Relaxed surfaces of Ra2PN2O2H (P212121)

Miller indices refer to the conventional cell with roughly a = 7.9 Å, b = 5.9 Å, c = 10.5 Å. A slab's termination, or an adsorbate's site, needn't be the most stable one. Unless it was free, the lattice is the bulk crystal's, which may come from another functional.

A (001) slab (4 H, 8 N, 8 O, 4 P and 8 Ra atoms), relaxed in r2SCAN+rVV10:
32
Lattice="5.9556 0 0 0 7.8956 0 0 0 26.0389" pbc="T T F"
H 2.65 2.551 7.843
Ra 4.376 0.206 8.644
N 2.65 2.582 8.862
O 0.012 2.424 8.969
N 1.355 0.161 9.371
P 1.346 1.751 9.491
Ra 1.326 5.123 9.629
O 4.397 5.686 9.807
O 1.431 2.32 11.004
Ra 4.353 2.796 11.201
P 4.316 6.197 11.314
N 4.334 7.777 11.451
O 2.992 5.504 11.864
N 5.587 5.416 12.075
Ra 1.351 7.831 12.305
H 5.196 4.875 12.863
H 3.737 0.927 13.176
Ra 1.627 3.883 13.734
N 3.346 1.468 13.964
O 5.941 1.556 14.175
N 4.599 3.829 14.588
P 4.618 2.25 14.725
Ra 4.58 6.744 14.838
O 1.547 6.268 15.035
O 4.536 1.739 16.232
Ra 1.652 1.175 16.409
P 1.632 5.699 16.548
N 1.623 4.109 16.668
O 2.965 6.372 17.07
N 0.327 6.53 17.176
Ra 4.557 4.154 17.395
H 0.328 6.499 18.196

A (001) slab (8 H, 16 N, 16 O, 8 P and 16 Ra atoms), relaxed in r2SCAN+rVV10 with the first 38 atoms held:
64
Lattice="5.9556 0 0 0 7.8956 0 0 0 36.4695" pbc="T T F"
N 5.605 5.347 12.107
Ra 1.348 7.795 12.297
H 5.2 4.774 12.864
H 3.734 0.826 13.175
Ra 1.63 3.847 13.742
N 3.329 1.399 13.932
O 5.923 1.493 14.128
N 4.578 3.743 14.572
P 4.601 2.169 14.699
Ra 4.565 6.639 14.81
O 1.564 6.28 15.052
O 4.542 1.616 16.203
Ra 1.587 1.257 16.444
P 1.623 5.727 16.556
N 1.6 4.153 16.682
O 2.945 6.403 17.126
N 0.351 6.497 17.322
Ra 4.608 4.048 17.513
H 0.756 7.07 18.079
H 2.222 3.122 18.391
Ra 4.326 0.1 18.957
N 2.627 2.549 19.147
O 0.033 2.455 19.343
N 1.378 0.205 19.787
P 1.355 1.779 19.914
Ra 1.391 5.205 20.025
O 4.391 5.564 20.267
O 1.414 2.332 21.418
Ra 4.369 2.691 21.659
P 4.333 6.117 21.771
N 4.356 7.691 21.897
O 3.011 5.441 22.342
N 5.605 5.347 22.538
Ra 1.348 7.795 22.728
H 5.2 4.774 23.294
H 3.734 0.826 23.606
Ra 1.63 3.847 24.172
N 3.329 1.399 24.362
H 2.67 2.488 7.835
Ra 4.39 0.137 8.652
N 2.666 2.523 8.854
O 0.025 2.358 8.96
N 1.374 0.103 9.373
P 1.361 1.694 9.482
Ra 1.344 5.054 9.643
O 4.413 5.607 9.828
O 1.443 2.275 10.994
Ra 4.366 2.72 11.214
P 4.335 6.125 11.331
N 4.361 7.704 11.46
O 3.009 5.442 11.889
O 5.925 1.494 24.581
N 4.573 3.756 25.009
P 4.599 2.177 25.138
Ra 4.567 6.667 25.255
O 1.535 6.223 25.475
O 4.521 1.66 26.642
Ra 1.634 1.106 26.826
P 1.617 5.642 26.987
N 1.604 4.051 27.097
O 2.953 6.306 27.509
N 0.312 6.47 27.615
Ra 4.543 4.084 27.818
H 0.308 6.436 28.635
